Relaxed structures: I4/mcm W5Si3(100) on Ia-3 Sc2O3(100)

2 cells of W5Si3(100) on 1 of Sc2O3(100), with [001] along [001]; the film is strained by +2.6% and −0.1% in the plane and −0.7% along its normal. The learned potential PET-MAD placed the film on the substrate, for up to three pairs of terminations. DFT then relaxed up to 6 Å on each side of the interface, with the rest of the substrate held and the rest of the film rigid, and the same atoms of each slab alone.

The strained slab of I4/mcm W5Si3(100) alone (36 Si and 60 W atoms), relaxed in r2SCAN+rVV10:
96
Lattice="9.8413 0 0 0 9.8413 0 0 0 28" pbc="T T F"
W 1.32 7.172 6.998
W 6.241 7.172 6.999
W 3.78 8.593 6.999
W 8.701 8.593 6.999
Si 3.78 6.098 7.481
Si 8.701 6.098 7.481
Si 1.32 9.667 7.48
Si 6.241 9.667 7.48
W 3.78 0.719 8.628
W 8.701 0.719 8.628
W 1.32 5.206 8.629
W 6.24 5.206 8.629
Si 0.089 2.963 8.992
Si 2.55 2.963 8.991
Si 5.01 2.963 8.992
Si 7.471 2.963 8.992
W 0.09 7.883 9.286
W 2.55 7.883 9.286
W 5.01 7.883 9.286
W 7.47 7.883 9.286
W 1.32 0.758 9.937
W 6.24 0.758 9.937
W 3.78 5.168 9.938
W 8.701 5.168 9.938
Si 1.32 6.213 10.886
Si 6.241 6.213 10.886
Si 3.78 9.553 10.884
Si 8.7 9.553 10.884
W 3.78 2.279 11.341
W 8.7 2.279 11.342
W 1.32 3.646 11.343
W 6.241 3.646 11.343
W 3.78 7.109 11.875
W 8.701 7.109 11.875
W 1.32 8.657 11.875
W 6.24 8.657 11.875
Si 1.319 1.314 12.401
Si 6.24 1.314 12.401
Si 3.781 4.61 12.401
Si 8.701 4.61 12.401
W 3.78 0.237 13.289
W 8.701 0.237 13.289
W 1.32 5.69 13.295
W 6.24 5.69 13.295
W 0.089 2.962 14
W 2.55 2.962 14
W 5.01 2.962 14
W 7.471 2.962 14
Si 0.09 7.885 14.003
Si 2.55 7.885 14.001
Si 5.01 7.885 14.003
Si 7.471 7.885 14.001
W 1.323 0.239 14.713
W 6.244 0.239 14.713
W 3.777 5.687 14.708
W 8.698 5.687 14.708
Si 3.782 1.31 15.604
Si 8.702 1.31 15.604
Si 1.318 4.614 15.603
Si 6.239 4.614 15.603
W 1.321 7.112 16.115
W 6.241 7.112 16.115
W 3.781 8.656 16.12
W 8.702 8.656 16.12
W 1.322 2.278 16.689
W 6.242 2.278 16.689
W 3.778 3.648 16.686
W 8.699 3.648 16.686
Si 3.781 6.205 17.099
Si 8.701 6.205 17.099
Si 1.325 9.56 17.102
Si 6.246 9.56 17.102
W 3.78 0.787 18.069
W 8.701 0.787 18.069
W 1.319 5.143 18.064
W 6.24 5.143 18.064
W 0.092 7.883 18.676
W 2.552 7.88 18.68
W 5.013 7.883 18.676
W 7.473 7.88 18.68
Si 0.088 2.965 19.022
Si 2.55 2.965 19.024
Si 5.008 2.965 19.022
Si 7.47 2.965 19.024
W 1.319 0.694 19.398
W 6.24 0.694 19.398
W 3.784 5.235 19.398
W 8.704 5.235 19.398
Si 1.32 6.073 20.424
Si 6.24 6.073 20.424
Si 3.784 9.687 20.423
Si 8.705 9.687 20.423
W 3.781 7.245 21.044
W 8.702 7.245 21.044
W 1.32 8.52 21.045
W 6.24 8.52 21.045

The interface (96 O, 64 Sc, 36 Si and 60 W atoms), relaxed in r2SCAN+rVV10:
256
Lattice="9.8413 0 0 0 9.8413 0 0 0 50.4" pbc="T T F"
O 6.272 3.726 7.078
O 8.486 6.121 7.076
Sc 5.436 2.523 8.236
Sc 7.379 4.925 8.193
Sc 9.33 7.316 8.24
Sc 2.461 0.001 8.646
O 3.631 1.706 8.925
O 1.294 8.139 8.923
O 6.395 1.089 9.226
O 8.736 3.509 9.232
O 6.023 6.335 9.231
O 8.369 8.752 9.227
O 1.22 0.989 9.732
O 6.046 3.674 9.748
O 8.712 6.167 9.748
O 3.703 8.853 9.733
Sc 7.507 2.391 10.399
Sc 7.256 7.45 10.4
Sc 5.036 0.363 10.504
Sc 9.727 9.479 10.505
Sc 2.496 2.328 10.598
Sc 9.573 4.614 10.619
Sc 5.191 5.227 10.62
Sc 2.428 7.515 10.599
O 3.816 3.744 11.424
O 1.106 6.099 11.424
O 8.817 1.152 11.482
O 5.946 8.691 11.483
O 1.144 3.413 11.734
O 3.778 6.429 11.734
O 3.425 1.072 11.805
O 1.496 8.77 11.805
O 6.117 1.499 11.934
O 8.262 3.804 11.886
O 6.502 6.04 11.885
O 8.647 8.345 11.933
Sc 7.38 0 12.637
Sc 2.46 4.919 12.551
Sc 9.483 2.446 12.967
Sc 4.604 2.463 12.962
Sc 0.318 7.379 12.962
Sc 5.28 7.397 12.967
Sc 2.46 0 13.336
Sc 7.38 4.921 13.368
O 1.17 1.522 14.027
O 6.091 3.399 14.027
O 8.671 6.442 14.027
O 3.75 8.32 14.027
O 8.32 1.066 14.131
O 3.399 3.855 14.131
O 1.522 5.987 14.131
O 6.442 8.775 14.131
O 3.855 1.17 14.483
O 8.775 3.75 14.483
O 5.987 6.091 14.483
O 1.066 8.671 14.483
Sc 0 0.351 15.421
Sc 2.46 2.46 15.421
Sc 7.381 2.46 15.421
Sc 4.921 4.57 15.421
Sc 0 5.272 15.421
Sc 2.46 7.381 15.421
Sc 7.381 7.381 15.421
Sc 4.921 9.49 15.421
O 5.987 1.17 16.36
O 1.066 3.75 16.36
O 3.855 6.091 16.36
O 8.775 8.671 16.36
O 1.522 1.066 16.711
O 6.442 3.855 16.711
O 8.32 5.987 16.711
O 3.399 8.775 16.711
O 8.671 1.522 16.816
O 3.75 3.399 16.816
O 1.17 6.442 16.816
O 6.091 8.32 16.816
Sc 7.381 0 17.531
Sc 2.46 4.921 17.531
Sc 0.351 2.46 17.882
Sc 5.272 2.46 17.882
Sc 4.57 7.381 17.882
Sc 9.49 7.381 17.882
Sc 2.46 0 18.233
Sc 7.381 4.921 18.233
O 3.75 1.522 18.948
O 8.671 3.399 18.948
O 6.091 6.442 18.948
O 1.17 8.32 18.948
O 6.442 1.066 19.052
O 1.522 3.855 19.052
O 3.399 5.987 19.052
O 8.32 8.775 19.052
O 1.066 1.17 19.403
O 5.987 3.75 19.403
O 8.775 6.091 19.403
O 3.855 8.671 19.403
Sc 4.921 0.351 20.342
Sc 2.46 2.46 20.342
Sc 7.381 2.46 20.342
Sc 0 4.57 20.342
Sc 4.921 5.272 20.342
Sc 2.46 7.381 20.342
Sc 7.381 7.381 20.342
Sc 0 9.49 20.342
O 8.775 1.17 21.281
O 3.855 3.75 21.281
O 1.066 6.091 21.281
O 5.987 8.671 21.281
O 3.399 1.066 21.632
O 8.32 3.855 21.632
O 6.442 5.987 21.632
O 1.522 8.775 21.632
O 6.091 1.522 21.736
O 1.17 3.399 21.736
O 3.75 6.442 21.736
O 8.671 8.32 21.736
Sc 2.468 4.911 22.419
Sc 7.378 0.009 22.45
Sc 4.544 2.453 22.815
Sc 9.5 2.478 22.808
Sc 0.358 7.371 22.781
Sc 5.252 7.365 22.807
Sc 2.477 9.836 23.108
Sc 7.369 4.923 23.211
O 1.195 1.508 23.808
O 3.74 8.343 23.794
O 3.341 3.807 23.92
O 1.544 5.991 23.903
O 8.34 1.114 23.994
O 6.061 3.402 24.005
O 8.696 6.42 24.005
O 6.433 8.749 23.958
O 1.082 8.658 24.248
O 3.831 1.172 24.311
O 8.759 3.758 24.328
O 5.99 6.088 24.328
Sc 0.107 0.288 25.143
Sc 7.372 2.409 25.242
Sc 4.737 4.54 25.233
Sc 0.192 5.249 25.187
Sc 7.386 7.492 25.189
Sc 4.846 9.532 25.2
Sc 2.392 7.435 25.327
Sc 2.444 2.391 25.374
O 8.666 8.867 25.949
O 6.181 0.959 25.962
O 3.733 6.052 26.039
O 1.022 3.714 26.214
O 3.683 3.443 26.544
O 1.143 6.362 26.536
O 3.574 8.674 26.475
O 1.213 1.141 26.573
O 6.371 8.01 26.892
O 8.248 2.153 27.138
Sc 7.46 0.011 27.177
Sc 2.417 4.895 27.327
Sc 4.581 7.243 27.452
Sc 0.36 2.482 27.765
O 3.784 5.668 28.728
O 1.495 3.827 28.84
W 7.182 2.65 28.911
W 5.723 4.926 29.104
W 6.992 7.599 29.137
W 5.646 0.372 29.332
Si 8.1 5.241 29.782
Si 8.145 0.142 29.857
Si 4.71 2.674 29.86
Si 4.67 7.973 30.043
Si 1.409 3.915 30.538
W 8.962 2.686 30.816
W 3.673 5.15 30.818
W 9 7.611 30.864
W 3.635 0.328 30.968
Si 1.418 8.854 31.238
Si 1.384 1.525 31.3
Si 1.442 6.34 31.292
W 6.395 3.971 31.544
W 6.319 6.424 31.5
W 6.407 1.498 31.573
W 6.438 8.893 31.63
W 9.112 5.133 32.122
W 9.106 0.253 32.207
W 3.563 2.776 32.163
W 3.597 7.597 32.211
Si 8.07 2.733 33.146
Si 4.686 5.15 33.125
Si 8.034 7.548 33.139
Si 4.731 0.284 33.153
W 2.166 0.237 33.591
W 0.784 2.725 33.587
W 2.124 5.175 33.576
W 0.738 7.649 33.584
W 5.605 2.722 34.098
W 7.151 5.179 34.106
W 5.577 7.628 34.118
W 7.18 0.255 34.152
Si 3.102 2.725 34.641
Si 9.641 5.165 34.627
Si 9.658 0.26 34.656
Si 3.087 7.628 34.657
W 4.18 0.254 35.54
W 8.568 2.715 35.535
W 4.18 5.175 35.54
W 8.568 7.636 35.535
W 1.452 1.484 36.246
Si 6.375 1.485 36.247
W 1.452 3.945 36.246
Si 6.375 3.945 36.248
W 1.452 6.405 36.246
Si 6.375 6.406 36.247
W 1.452 8.866 36.246
Si 6.375 8.866 36.248
W 8.57 0.258 36.958
W 4.177 2.712 36.953
W 8.57 5.179 36.958
W 4.177 7.632 36.953
Si 3.103 0.253 37.849
Si 9.641 2.716 37.849
Si 3.103 5.173 37.849
Si 9.641 7.637 37.849
W 5.602 0.255 38.361
W 7.146 2.716 38.365
W 5.602 5.176 38.361
W 7.146 7.637 38.365
W 0.767 0.256 38.935
W 2.137 2.713 38.931
W 0.767 5.177 38.935
W 2.137 7.633 38.931
Si 8.05 0.26 39.348
Si 4.695 2.715 39.345
Si 8.05 5.181 39.348
Si 4.695 7.636 39.345
W 3.632 0.254 40.31
W 9.118 2.715 40.315
W 3.632 5.175 40.31
W 9.118 7.636 40.315
W 6.369 1.487 40.926
W 6.372 3.948 40.922
W 6.369 6.407 40.926
W 6.372 8.868 40.922
Si 1.455 1.484 41.269
Si 1.455 3.943 41.268
Si 1.455 6.405 41.269
Si 1.455 8.864 41.268
W 9.025 0.254 41.644
W 3.725 2.719 41.644
W 9.025 5.175 41.644
W 3.725 7.639 41.644
Si 4.562 0.254 42.67
Si 8.176 2.719 42.669
Si 4.562 5.175 42.67
Si 8.176 7.64 42.669
W 7.01 0.254 43.291
W 5.734 2.716 43.29
W 7.01 5.175 43.291
W 5.734 7.636 43.29
